Relaxed surfaces of La3IrO7 (Cmcm)

Miller indices refer to the conventional cell with roughly a = 11.2 Å, b = 7.4 Å, c = 7.6 Å. A slab's termination, or an adsorbate's site, needn't be the most stable one. Unless it was free, the lattice is the bulk crystal's, which may come from another functional.

A (101) slab with N added as an adsorbate (12 Ir, 36 La, 1 N and 84 O atoms, net moment 2.4 μB), relaxed in RPBE with the first 86 atoms held:
133
Lattice="15.3426 0 0 -7.6666 13.6835 0 0 0 25.2164" pbc="T T F"
O 0.353 3.77 6.793
O 8.015 3.772 6.815
O 5.062 8.258 7.168
O 6.15 1.542 7.277
O 13.838 1.553 7.26
O 10.425 7.827 7.51
O 2.196 8.16 7.481
O -2.134 8.468 7.459
O 7.78 11.667 7.477
O 3.645 4.728 7.564
O 11.34 4.701 7.566
O 0.098 11.566 7.609
O 1.313 1.222 7.67
O 8.981 1.221 7.676
La 1.561 5.561 8.009
La 9.266 5.571 8.026
Ir -0.017 2.522 8.131
Ir 7.633 2.534 8.148
La 0.03 9.255 8.147
La -5.53 12.559 8.132
La 2.07 12.691 8.107
La 4.053 2.522 8.187
La 11.772 2.54 8.175
Ir -3.897 9.224 8.235
Ir 3.709 9.152 8.194
La 7.405 9.432 8.2
La 5.306 6.118 8.4
La -2.389 6.223 8.379
La -1.514 13.048 8.42
La 6.2 13.053 8.418
O 5.303 10.531 8.733
O -2.923 10.874 8.721
O -1.513 3.773 8.798
O 6.126 3.786 8.796
O 7.478 6.996 8.789
O -5.549 10.215 8.82
O 11.67 0.096 8.875
O 3.974 0.168 8.886
O -0.167 6.876 8.95
O 2.442 10.376 9.045
O 1.279 3.525 9.287
O 8.937 3.546 9.323
O -0.635 1.364 9.762
O 7.036 1.364 9.762
O -3.193 8.206 9.762
O 4.478 8.206 9.762
O 2.443 6.112 10.333
O 10.114 6.112 10.333
O -6.275 12.951 10.33
O 1.396 12.951 10.33
O 4.033 2.583 10.599
O 11.705 2.583 10.599
O -0.187 9.426 10.6
O 7.484 9.426 10.6
O -2.442 5.791 10.793
O 5.23 5.791 10.793
O -1.39 12.636 10.795
O 6.281 12.636 10.795
La -1.497 3.435 11.183
La 6.174 3.435 11.183
La -2.329 10.276 11.183
La 5.342 10.276 11.183
Ir 0.002 0.269 11.358
La 3.838 0.269 11.358
Ir 7.674 0.269 11.358
La 11.509 0.269 11.358
Ir -3.831 7.111 11.358
La 0.005 7.111 11.358
Ir 3.84 7.111 11.358
La 7.676 7.111 11.358
La 2.339 3.945 11.534
La 10.01 3.945 11.534
La 1.507 10.786 11.533
La 9.178 10.786 11.533
O 1.4 1.585 11.922
O 9.071 1.585 11.922
O 2.451 8.431 11.923
O 10.122 8.431 11.923
O 0.197 4.795 12.117
O 7.868 4.795 12.117
O -4.024 11.638 12.118
O 3.647 11.638 12.118
O 6.284 1.271 12.387
O 13.956 1.271 12.387
O -2.434 8.11 12.384
O 5.238 8.11 12.384
O 3.254 6.014 12.873
O 10.87 6.003 12.917
O -7.04 12.836 12.943
O 0.679 12.762 12.865
O 6.305 10.674 13.446
O 12.99 3.835 13.53
O -1.612 10.99 13.591
O 5.212 3.901 13.659
O 11.341 0.456 13.813
O 7.858 7.274 13.807
O 0.943 10.113 13.827
O 3.708 0.391 13.899
O 0.112 7.19 13.93
O 9.2 10.441 13.924
O 2.42 3.576 13.97
O 10.188 3.639 13.994
La 9.072 1.017 14.306
La 1.486 1.141 14.312
La 2.416 7.924 14.293
La 10.076 8.065 14.327
La 0.118 4.823 14.515
La 8.022 4.873 14.537
Ir 11.594 4.988 14.51
La -4.048 11.651 14.518
La 4.065 11.755 14.509
La 13.19 1.688 14.581
Ir 0.038 11.738 14.577
Ir 7.67 11.659 14.586
La 5.561 1.728 14.661
La 6.006 8.486 14.686
La -1.406 8.886 14.653
Ir 3.831 4.705 14.893
O 3.964 9.521 15.034
O 6.248 12.95 15.025
O 7.617 2.674 15.123
O 4.929 6.302 15.097
O -0.845 13.391 15.069
O -0.133 2.561 15.184
O -3.588 9.444 15.158
O 1.734 12.42 15.266
O 2.285 5.788 15.422
O 10.025 5.935 15.421
O -6.223 12.655 15.457
O -2.427 5.544 15.61
O 7.274 10.412 15.896
O -0.498 10.721 16.037
N 4.153 3.709 16.208

A (101) slab with N added as an adsorbate (12 Ir, 36 La, 1 N and 84 O atoms, net moment 0.7 μB), relaxed in RPBE with the first 86 atoms held:
133
Lattice="15.3426 0 0 -7.6666 13.6835 0 0 0 25.2164" pbc="T T F"
O 0.353 3.77 6.793
O 8.015 3.772 6.815
O 5.062 8.258 7.168
O 6.15 1.542 7.277
O 13.838 1.553 7.26
O 10.425 7.827 7.51
O 2.196 8.16 7.481
O -2.134 8.468 7.459
O 7.78 11.667 7.477
O 3.645 4.728 7.564
O 11.34 4.701 7.566
O 0.098 11.566 7.609
O 1.313 1.222 7.67
O 8.981 1.221 7.676
La 1.561 5.561 8.009
La 9.266 5.571 8.026
Ir -0.017 2.522 8.131
Ir 7.633 2.534 8.148
La 0.03 9.255 8.147
La -5.53 12.559 8.132
La 2.07 12.691 8.107
La 4.053 2.522 8.187
La 11.772 2.54 8.175
Ir -3.897 9.224 8.235
Ir 3.709 9.152 8.194
La 7.405 9.432 8.2
La 5.306 6.118 8.4
La -2.389 6.223 8.379
La -1.514 13.048 8.42
La 6.2 13.053 8.418
O 5.303 10.531 8.733
O -2.923 10.874 8.721
O -1.513 3.773 8.798
O 6.126 3.786 8.796
O 7.478 6.996 8.789
O -5.549 10.215 8.82
O 11.67 0.096 8.875
O 3.974 0.168 8.886
O -0.167 6.876 8.95
O 2.442 10.376 9.045
O 1.279 3.525 9.287
O 8.937 3.546 9.323
O -0.635 1.364 9.762
O 7.036 1.364 9.762
O -3.193 8.206 9.762
O 4.478 8.206 9.762
O 2.443 6.112 10.333
O 10.114 6.112 10.333
O -6.275 12.951 10.33
O 1.396 12.951 10.33
O 4.033 2.583 10.599
O 11.705 2.583 10.599
O -0.187 9.426 10.6
O 7.484 9.426 10.6
O -2.442 5.791 10.793
O 5.23 5.791 10.793
O -1.39 12.636 10.795
O 6.281 12.636 10.795
La -1.497 3.435 11.183
La 6.174 3.435 11.183
La -2.329 10.276 11.183
La 5.342 10.276 11.183
Ir 0.002 0.269 11.358
La 3.838 0.269 11.358
Ir 7.674 0.269 11.358
La 11.509 0.269 11.358
Ir -3.831 7.111 11.358
La 0.005 7.111 11.358
Ir 3.84 7.111 11.358
La 7.676 7.111 11.358
La 2.339 3.945 11.534
La 10.01 3.945 11.534
La 1.507 10.786 11.533
La 9.178 10.786 11.533
O 1.4 1.585 11.922
O 9.071 1.585 11.922
O 2.451 8.431 11.923
O 10.122 8.431 11.923
O 0.197 4.795 12.117
O 7.868 4.795 12.117
O -4.024 11.638 12.118
O 3.647 11.638 12.118
O 6.284 1.271 12.387
O 13.956 1.271 12.387
O -2.434 8.11 12.384
O 5.238 8.11 12.384
O 3.174 5.973 12.894
O 10.806 6.029 12.917
O 0.641 12.846 12.952
O -6.975 12.863 12.994
O 12.543 3.832 13.224
O 6.815 10.406 13.299
O -1.41 10.745 13.41
O 5.397 3.926 13.596
O 3.667 0.488 13.77
O 7.826 7.208 13.775
O -5.873 10.587 13.839
O 1.441 10.426 13.949
O 11.372 0.477 13.963
O 2.525 3.683 13.993
O 9.943 3.708 14.03
O 0.199 7.235 13.967
La 1.468 1.08 14.302
La 9.089 1.212 14.312
La 2.431 8.114 14.302
La 13.038 2.116 14.528
La 7.717 4.868 14.498
Ir 4.062 5.12 14.502
La 9.874 8.239 14.474
La -3.811 11.778 14.542
La 5.5 1.674 14.608
La 0.585 4.87 14.582
Ir 11.396 4.997 14.59
La -1.527 8.762 14.634
Ir 7.953 11.475 14.59
La 3.341 11.748 14.588
Ir -0.062 11.761 14.572
La 6.138 8.596 14.728
O -1.453 13.085 14.994
O -0.152 2.634 15.063
O 4.051 9.637 15.126
O 7.498 2.608 15.21
O -3.592 9.43 15.173
O 5.465 5.968 15.397
O 2.546 6.032 15.47
O 10.035 5.972 15.506
N 6.718 12.329 15.514
O -5.867 12.623 15.475
O 1.4 12.776 15.497
O -2.508 4.86 15.616
O 7.949 9.733 15.681
O -0.468 10.566 15.929
O 6.029 12.945 16.275

A (101) slab (12 Ir, 36 La and 84 O atoms, net moment 0.1 μB), relaxed in RPBE with the first 86 atoms held:
132
Lattice="15.3426 0 0 -7.6666 13.6835 0 0 0 25.2164" pbc="T T F"
O 0.353 3.77 6.793
O 8.015 3.772 6.815
O 5.062 8.258 7.168
O 6.15 1.542 7.277
O 13.838 1.553 7.26
O 10.425 7.827 7.51
O 2.196 8.16 7.481
O -2.134 8.468 7.459
O 7.78 11.667 7.477
O 3.645 4.728 7.564
O 11.34 4.701 7.566
O 0.098 11.566 7.609
O 1.313 1.222 7.67
O 8.981 1.221 7.676
La 1.561 5.561 8.009
La 9.266 5.571 8.026
Ir -0.017 2.522 8.131
Ir 7.633 2.534 8.148
La 0.03 9.255 8.147
La -5.53 12.559 8.132
La 2.07 12.691 8.107
La 4.053 2.522 8.187
La 11.772 2.54 8.175
Ir -3.897 9.224 8.235
Ir 3.709 9.152 8.194
La 7.405 9.432 8.2
La 5.306 6.118 8.4
La -2.389 6.223 8.379
La -1.514 13.048 8.42
La 6.2 13.053 8.418
O 5.303 10.531 8.733
O -2.923 10.874 8.721
O -1.513 3.773 8.798
O 6.126 3.786 8.796
O 7.478 6.996 8.789
O -5.549 10.215 8.82
O 11.67 0.096 8.875
O 3.974 0.168 8.886
O -0.167 6.876 8.95
O 2.442 10.376 9.045
O 1.279 3.525 9.287
O 8.937 3.546 9.323
O -0.635 1.364 9.762
O 7.036 1.364 9.762
O -3.193 8.206 9.762
O 4.478 8.206 9.762
O 2.443 6.112 10.333
O 10.114 6.112 10.333
O -6.275 12.951 10.33
O 1.396 12.951 10.33
O 4.033 2.583 10.599
O 11.705 2.583 10.599
O -0.187 9.426 10.6
O 7.484 9.426 10.6
O -2.442 5.791 10.793
O 5.23 5.791 10.793
O -1.39 12.636 10.795
O 6.281 12.636 10.795
La -1.497 3.435 11.183
La 6.174 3.435 11.183
La -2.329 10.276 11.183
La 5.342 10.276 11.183
Ir 0.002 0.269 11.358
La 3.838 0.269 11.358
Ir 7.674 0.269 11.358
La 11.509 0.269 11.358
Ir -3.831 7.111 11.358
La 0.005 7.111 11.358
Ir 3.84 7.111 11.358
La 7.676 7.111 11.358
La 2.339 3.945 11.534
La 10.01 3.945 11.534
La 1.507 10.786 11.533
La 9.178 10.786 11.533
O 1.4 1.585 11.922
O 9.071 1.585 11.922
O 2.451 8.431 11.923
O 10.122 8.431 11.923
O 0.197 4.795 12.117
O 7.868 4.795 12.117
O -4.024 11.638 12.118
O 3.647 11.638 12.118
O 6.284 1.271 12.387
O 13.956 1.271 12.387
O -2.434 8.11 12.384
O 5.238 8.11 12.384
O 3.187 6.112 12.838
O 10.883 5.995 12.927
O -7.039 12.828 12.942
O 0.676 12.755 12.868
O 12.891 3.818 13.482
O 6.283 10.69 13.452
O 5.213 3.788 13.618
O -1.611 10.98 13.595
O 11.348 0.457 13.824
O 7.834 7.309 13.791
O 0.956 10.07 13.818
O 3.694 0.365 13.891
O 9.197 10.431 13.926
O 2.453 3.58 14.035
O 10.128 3.606 14.007
O 0.124 7.147 14.034
La 9.069 1.018 14.313
La 1.479 1.129 14.306
La 2.356 8.036 14.289
La 10.069 8.02 14.325
Ir 11.503 4.919 14.533
La -4.073 11.627 14.519
La 4.083 11.787 14.51
La 13.178 1.741 14.575
La 0.337 4.792 14.559
La 7.86 4.877 14.571
Ir 0.052 11.723 14.575
Ir 7.678 11.68 14.583
La 5.567 1.644 14.654
Ir 3.961 4.789 14.744
La 6.078 8.594 14.679
La -1.421 8.891 14.65
O 6.255 12.98 15.02
O 7.586 2.65 15.138
O 3.991 9.493 15.057
O -0.824 13.378 15.085
O -0.115 2.593 15.174
O -3.597 9.411 15.168
O 5.385 5.888 15.322
O 1.757 12.406 15.255
O 9.922 5.892 15.409
O 2.529 5.798 15.535
O -6.205 12.662 15.463
O -2.621 5.219 15.8
O 7.265 10.432 15.897
O -0.47 10.696 16.031

A (101) slab with CO added as an adsorbate (1 C, 12 Ir, 36 La and 85 O atoms), relaxed in r2SCAN with the first 70 atoms held:
134
Lattice="14.8969 0 0 -7.4481 13.5905 0 0 0 25.0972" pbc="T T F"
O 0.442 3.753 6.776
O 7.891 3.753 6.776
O 5.995 1.653 7.253
O 13.444 1.653 7.253
O -2.241 8.374 7.316
O 5.208 8.374 7.316
O 3.515 4.777 7.527
O 10.964 4.777 7.527
O 2.319 8.199 7.505
O 9.767 8.199 7.505
O 0.168 11.579 7.488
O 7.616 11.579 7.488
O 1.309 1.272 7.734
O 8.758 1.272 7.734
La 1.469 5.601 7.986
La 8.917 5.601 7.986
Ir -0.007 2.584 8.129
Ir 7.442 2.584 8.129
La -5.293 12.54 8.111
La 2.155 12.54 8.111
La 3.884 2.592 8.166
La 11.333 2.592 8.166
Ir -3.788 9.261 8.216
Ir 3.66 9.261 8.216
La -0.139 9.363 8.153
La 7.31 9.363 8.153
La -2.347 6.219 8.381
La 5.101 6.219 8.381
La -1.338 13.085 8.418
La 6.111 13.085 8.418
O -2.523 10.726 8.619
O 4.925 10.726 8.619
O -1.433 3.89 8.706
O 6.015 3.89 8.705
O 3.931 0.236 8.857
O 11.38 0.236 8.857
O -0.174 7.008 8.867
O 7.275 7.008 8.867
O -5.19 10.381 9.139
O 2.258 10.382 9.139
O 1.27 3.592 9.286
O 8.718 3.592 9.286
O -0.661 1.469 9.722
O 6.787 1.469 9.722
O -3.063 8.265 9.722
O 4.386 8.265 9.722
O 2.381 6.213 10.248
O 9.829 6.213 10.248
O -6.107 13.007 10.247
O 1.341 13.007 10.247
O 3.955 2.682 10.542
O 11.403 2.682 10.542
O -0.23 9.477 10.542
O 7.219 9.477 10.542
O -2.383 5.855 10.775
O 5.065 5.855 10.775
O -1.343 12.652 10.776
O 6.105 12.652 10.776
La -1.376 3.53 11.115
La 6.073 3.53 11.115
La -2.348 10.325 11.115
La 5.1 10.325 11.115
Ir 0 0.404 11.299
La 3.724 0.404 11.299
Ir 7.449 0.404 11.299
La 11.173 0.404 11.299
Ir -3.724 7.199 11.299
La 0 7.199 11.299
Ir 3.725 7.199 11.299
La 7.449 7.199 11.299
La 2.323 4.036 11.459
La 9.814 4.057 11.491
La 1.377 10.866 11.486
La 8.792 10.867 11.498
O 1.448 1.711 11.83
O 2.317 8.54 11.779
O 9.795 8.546 11.805
O 8.858 1.717 11.863
O 7.699 4.941 12.141
O -3.975 11.71 12.082
O 0.248 4.935 12.185
O 3.526 11.711 12.173
O 6.03 1.411 12.349
O 13.518 1.386 12.351
O -2.304 8.19 12.383
O 5.071 8.185 12.405
O 3.034 6.056 12.797
O 10.56 6.135 12.843
O 0.677 12.834 12.832
O -6.78 12.892 12.888
O 12.284 3.858 13.251
O 6.184 10.816 13.329
O -1.531 11.044 13.441
O 5.251 4.138 13.49
O 7.67 7.429 13.733
O 3.558 0.517 13.792
O 10.99 0.633 13.784
O 0.966 10.219 13.841
O 2.564 3.773 13.929
O 0.232 7.317 13.86
O 8.89 10.493 13.932
O 9.681 3.649 14.008
La 2.383 8.275 14.134
La 8.734 1.206 14.215
La 1.374 1.287 14.159
La 9.868 8.11 14.183
Ir 3.983 5.282 14.353
La -3.871 11.731 14.428
La 5.272 1.888 14.529
Ir 11.054 4.851 14.455
La 0.529 5.029 14.509
La 7.571 5.041 14.492
Ir -0.008 11.848 14.489
Ir 7.479 11.805 14.494
La 3.951 11.925 14.473
La 12.743 1.944 14.568
La 6.012 8.756 14.648
La -1.321 8.946 14.555
O -0.097 2.854 14.944
O 6.14 13.142 14.875
O -0.981 13.425 14.915
O 3.944 9.679 15.007
O 7.244 2.8 15.097
O -3.455 9.528 15.067
O 5.384 6.212 15.179
O 1.617 12.529 15.226
O 9.741 5.977 15.374
O 2.629 6.152 15.371
O -6.012 12.735 15.383
O -2.061 5.717 15.556
O 6.959 10.668 15.847
O -0.594 10.862 15.921
C 12.256 4.63 15.963
O 12.502 3.811 16.825

A (101) slab with CO added as an adsorbate (1 C, 12 Ir, 36 La and 85 O atoms, net moment 1.7 μB), relaxed in r2SCAN with the first 70 atoms held:
134
Lattice="14.8969 0 0 -7.4481 13.5905 0 0 0 25.0972" pbc="T T F"
O 0.442 3.753 6.776
O 7.891 3.753 6.776
O 5.995 1.653 7.253
O 13.444 1.653 7.253
O -2.241 8.374 7.316
O 5.208 8.374 7.316
O 3.515 4.777 7.527
O 10.964 4.777 7.527
O 2.319 8.199 7.505
O 9.767 8.199 7.505
O 0.168 11.579 7.488
O 7.616 11.579 7.488
O 1.309 1.272 7.734
O 8.758 1.272 7.734
La 1.469 5.601 7.986
La 8.917 5.601 7.986
Ir -0.007 2.584 8.129
Ir 7.442 2.584 8.129
La -5.293 12.54 8.111
La 2.155 12.54 8.111
La 3.884 2.592 8.166
La 11.333 2.592 8.166
Ir -3.788 9.261 8.216
Ir 3.66 9.261 8.216
La -0.139 9.363 8.153
La 7.31 9.363 8.153
La -2.347 6.219 8.381
La 5.101 6.219 8.381
La -1.338 13.085 8.418
La 6.111 13.085 8.418
O -2.523 10.726 8.619
O 4.925 10.726 8.619
O -1.433 3.89 8.706
O 6.015 3.89 8.705
O 3.931 0.236 8.857
O 11.38 0.236 8.857
O -0.174 7.008 8.867
O 7.275 7.008 8.867
O -5.19 10.381 9.139
O 2.258 10.382 9.139
O 1.27 3.592 9.286
O 8.718 3.592 9.286
O -0.661 1.469 9.722
O 6.787 1.469 9.722
O -3.063 8.265 9.722
O 4.386 8.265 9.722
O 2.381 6.213 10.248
O 9.829 6.213 10.248
O -6.107 13.007 10.247
O 1.341 13.007 10.247
O 3.955 2.682 10.542
O 11.403 2.682 10.542
O -0.23 9.477 10.542
O 7.219 9.477 10.542
O -2.383 5.855 10.775
O 5.065 5.855 10.775
O -1.343 12.652 10.776
O 6.105 12.652 10.776
La -1.376 3.53 11.115
La 6.073 3.53 11.115
La -2.348 10.325 11.115
La 5.1 10.325 11.115
Ir 0 0.404 11.299
La 3.724 0.404 11.299
Ir 7.449 0.404 11.299
La 11.173 0.404 11.299
Ir -3.724 7.199 11.299
La 0 7.199 11.299
Ir 3.725 7.199 11.299
La 7.449 7.199 11.299
La 2.298 4.024 11.472
La 9.853 4.115 11.538
La 1.355 10.841 11.525
La 8.79 10.862 11.512
O 1.386 1.75 11.841
O 8.767 1.724 11.818
O 2.348 8.538 11.829
O 9.761 8.508 11.804
O 7.721 4.924 12.096
O -3.945 11.72 12.099
O 3.504 11.732 12.115
O 0.24 4.918 12.186
O 13.484 1.38 12.335
O -2.357 8.216 12.346
O 5.127 8.178 12.333
O 6.029 1.398 12.352
O 3.035 6.09 12.789
O 0.661 12.905 12.849
O 10.613 6.089 12.894
O -6.765 12.908 12.876
O -1.247 10.805 13.295
O 6.235 10.795 13.271
O 12.473 3.97 13.392
O 5.344 4.157 13.541
O 3.51 0.525 13.743
O 10.922 0.607 13.745
O 0.2 7.457 13.693
O 7.643 7.357 13.768
O 1.425 10.512 13.922
O 8.879 10.502 13.914
O 2.855 3.43 14.016
O 9.74 3.679 13.961
La 1.348 1.308 14.205
La 8.734 1.314 14.236
La 2.385 8.112 14.227
La 9.849 8.107 14.18
Ir 3.752 5.123 14.327
La 7.634 4.976 14.43
La 12.726 1.837 14.509
La 5.194 1.936 14.481
La -0.112 5.139 14.487
La -3.905 11.79 14.454
Ir -0.019 11.803 14.486
La 3.534 11.814 14.462
Ir 7.451 11.804 14.473
Ir 11.208 5.006 14.577
La -1.496 8.748 14.612
La 5.987 8.781 14.6
O -1.301 13.141 14.846
O 6.137 13.131 14.835
O -2.275 6.347 14.938
O -0.184 2.851 15.023
O 4.809 6.514 14.966
O 3.93 9.635 15.028
O -3.531 9.608 15.064
O 7.212 2.756 15.171
O 2.096 5.867 15.155
O 9.708 6.011 15.357
O -6.022 12.747 15.368
O 1.424 12.751 15.359
O -0.481 10.663 15.837
O 6.967 10.669 15.831
C 11.452 4.098 16.116
O 11.545 3.479 17.093

A (101) slab (12 Ir, 36 La and 84 O atoms), relaxed in r2SCAN with the first 70 atoms held:
132
Lattice="14.8969 0 0 -7.4481 13.5905 0 0 0 25.0972" pbc="T T F"
O 0.442 3.753 6.776
O 7.891 3.753 6.776
O 5.995 1.653 7.253
O 13.444 1.653 7.253
O -2.241 8.374 7.316
O 5.208 8.374 7.316
O 3.515 4.777 7.527
O 10.964 4.777 7.527
O 2.319 8.199 7.505
O 9.767 8.199 7.505
O 0.168 11.579 7.488
O 7.616 11.579 7.488
O 1.309 1.272 7.734
O 8.758 1.272 7.734
La 1.469 5.601 7.986
La 8.917 5.601 7.986
Ir -0.007 2.584 8.129
Ir 7.442 2.584 8.129
La -5.293 12.54 8.111
La 2.155 12.54 8.111
La 3.884 2.592 8.166
La 11.333 2.592 8.166
Ir -3.788 9.261 8.216
Ir 3.66 9.261 8.216
La -0.139 9.363 8.153
La 7.31 9.363 8.153
La -2.347 6.219 8.381
La 5.101 6.219 8.381
La -1.338 13.085 8.418
La 6.111 13.085 8.418
O -2.523 10.726 8.619
O 4.925 10.726 8.619
O -1.433 3.89 8.706
O 6.015 3.89 8.705
O 3.931 0.236 8.857
O 11.38 0.236 8.857
O -0.174 7.008 8.867
O 7.275 7.008 8.867
O -5.19 10.381 9.139
O 2.258 10.382 9.139
O 1.27 3.592 9.286
O 8.718 3.592 9.286
O -0.661 1.469 9.722
O 6.787 1.469 9.722
O -3.063 8.265 9.722
O 4.386 8.265 9.722
O 2.381 6.213 10.248
O 9.829 6.213 10.248
O -6.107 13.007 10.247
O 1.341 13.007 10.247
O 3.955 2.682 10.542
O 11.403 2.682 10.542
O -0.23 9.477 10.542
O 7.219 9.477 10.542
O -2.383 5.855 10.775
O 5.065 5.855 10.775
O -1.343 12.652 10.776
O 6.105 12.652 10.776
La -1.376 3.53 11.115
La 6.073 3.53 11.115
La -2.348 10.325 11.115
La 5.1 10.325 11.115
Ir 0 0.404 11.299
La 3.724 0.404 11.299
Ir 7.449 0.404 11.299
La 11.173 0.404 11.299
Ir -3.724 7.199 11.299
La 0 7.199 11.299
Ir 3.725 7.199 11.299
La 7.449 7.199 11.299
La 2.306 4.027 11.466
La 9.779 4.037 11.48
La 1.34 10.871 11.524
La 8.785 10.877 11.511
O 1.4 1.746 11.842
O 8.854 1.729 11.834
O 2.353 8.548 11.818
O 9.769 8.541 11.792
O 7.691 4.944 12.106
O -3.935 11.72 12.105
O 3.506 11.727 12.127
O 0.24 4.917 12.179
O 6.055 1.417 12.369
O 13.49 1.397 12.353
O -2.372 8.177 12.396
O 5.132 8.176 12.35
O 3.025 6.1 12.802
O 10.469 6.065 12.79
O -6.746 12.917 12.885
O 0.677 12.904 12.89
O -1.251 10.802 13.313
O 6.286 10.797 13.27
O 12.552 4.046 13.486
O 5.381 4.149 13.593
O 3.543 0.542 13.746
O 0.217 7.453 13.701
O 10.969 0.6 13.778
O 7.699 7.359 13.81
O 9.797 3.79 13.926
O 1.426 10.506 13.937
O 8.923 10.501 13.914
O 2.823 3.506 13.961
La 1.386 1.307 14.196
La 8.783 1.335 14.191
La 2.407 8.142 14.207
La 9.853 8.226 14.153
Ir 3.818 5.155 14.319
La 7.688 4.97 14.427
Ir 11.304 5.216 14.375
La -3.815 11.817 14.449
La 12.774 1.803 14.525
La 5.252 1.917 14.496
La 0.047 5.11 14.507
Ir -0.008 11.821 14.494
La 3.51 11.813 14.47
Ir 7.494 11.808 14.478
La -1.427 8.784 14.647
La 6.01 8.79 14.605
O -1.331 13.127 14.858
O 6.186 13.139 14.861
O 4.921 6.486 14.984
O 3.958 9.645 15.042
O -0.146 2.827 15.055
O -2.13 6.207 15.097
O -3.484 9.614 15.073
O 7.27 2.774 15.167
O 2.185 5.936 15.187
O 9.987 6.084 15.395
O -5.968 12.741 15.362
O 1.423 12.766 15.378
O 7.018 10.662 15.834
O -0.472 10.676 15.858

A (101) slab (12 Ir, 36 La and 84 O atoms), relaxed in HSE06+D4 with the first 70 atoms held:
132
Lattice="14.8969 0 0 -7.4481 13.5905 0 0 0 25.0972" pbc="T T F"
O 0.442 3.753 6.776
O 7.891 3.753 6.776
O 5.995 1.653 7.253
O 13.444 1.653 7.253
O -2.241 8.374 7.316
O 5.208 8.374 7.316
O 3.515 4.777 7.527
O 10.964 4.777 7.527
O 2.319 8.199 7.505
O 9.767 8.199 7.505
O 0.168 11.579 7.488
O 7.616 11.579 7.488
O 1.309 1.272 7.734
O 8.758 1.272 7.734
La 1.469 5.601 7.986
La 8.917 5.601 7.986
Ir -0.007 2.584 8.129
Ir 7.442 2.584 8.129
La -5.293 12.54 8.111
La 2.155 12.54 8.111
La 3.884 2.592 8.166
La 11.333 2.592 8.166
Ir -3.788 9.261 8.216
Ir 3.66 9.261 8.216
La -0.139 9.363 8.153
La 7.31 9.363 8.153
La -2.347 6.219 8.381
La 5.101 6.219 8.381
La -1.338 13.085 8.418
La 6.111 13.085 8.418
O -2.523 10.726 8.619
O 4.925 10.726 8.619
O -1.433 3.89 8.706
O 6.015 3.89 8.705
O 3.931 0.236 8.857
O 11.38 0.236 8.857
O -0.174 7.008 8.867
O 7.275 7.008 8.867
O -5.19 10.381 9.139
O 2.258 10.382 9.139
O 1.27 3.592 9.286
O 8.718 3.592 9.286
O -0.661 1.469 9.722
O 6.787 1.469 9.722
O -3.063 8.265 9.722
O 4.386 8.265 9.722
O 2.381 6.213 10.248
O 9.829 6.213 10.248
O -6.107 13.007 10.247
O 1.341 13.007 10.247
O 3.955 2.682 10.542
O 11.403 2.682 10.542
O -0.23 9.477 10.542
O 7.219 9.477 10.542
O -2.383 5.855 10.775
O 5.065 5.855 10.775
O -1.343 12.652 10.776
O 6.105 12.652 10.776
La -1.376 3.53 11.115
La 6.073 3.53 11.115
La -2.348 10.325 11.115
La 5.1 10.325 11.115
Ir 0 0.404 11.299
La 3.724 0.404 11.299
Ir 7.449 0.404 11.299
La 11.173 0.404 11.299
Ir -3.724 7.199 11.299
La 0 7.199 11.299
Ir 3.725 7.199 11.299
La 7.449 7.199 11.299
La 2.298 4.027 11.439
La 9.776 4.04 11.444
La 1.336 10.869 11.494
La 8.782 10.879 11.481
O 1.4 1.74 11.835
O 8.863 1.717 11.822
O 2.344 8.525 11.824
O 9.758 8.522 11.795
O 7.69 4.932 12.073
O -3.939 11.718 12.07
O 3.499 11.719 12.096
O 0.227 4.905 12.158
O 6.059 1.426 12.345
O 13.484 1.396 12.321
O 5.136 8.192 12.32
O -2.369 8.194 12.361
O 3.013 6.075 12.782
O 10.464 6.06 12.785
O -6.737 12.907 12.864
O 0.673 12.887 12.868
O 6.329 10.78 13.22
O -1.236 10.783 13.261
O 12.528 4.01 13.502
O 5.407 4.175 13.618
O 3.561 0.532 13.714
O 0.203 7.445 13.67
O 10.978 0.585 13.757
O 7.676 7.343 13.792
O 2.907 3.466 13.915
O 9.799 3.803 13.873
O 1.416 10.506 13.885
O 8.936 10.507 13.861
La 8.795 1.309 14.143
La 9.82 8.228 14.12
La 1.417 1.295 14.154
La 2.383 8.115 14.167
Ir 3.801 5.146 14.265
Ir 11.277 5.206 14.316
La 5.267 1.917 14.439
La 7.71 4.943 14.372
La -3.856 11.799 14.394
Ir -0.025 11.801 14.447
La 3.432 11.787 14.42
Ir 7.507 11.792 14.432
La 12.814 1.747 14.476
La -0.01 5.107 14.457
La 5.976 8.787 14.528
La -1.463 8.767 14.567
O -1.328 13.087 14.804
O 6.226 13.11 14.814
O 4.825 6.52 14.915
O -0.125 2.814 14.975
O -2.156 6.228 14.991
O -3.506 9.603 15.006
O 3.935 9.634 14.967
O 7.291 2.745 15.099
O 2.15 5.874 15.102
O -5.964 12.723 15.309
O 1.397 12.746 15.329
O 9.996 6.064 15.35
O 7.043 10.646 15.761
O -0.474 10.657 15.785
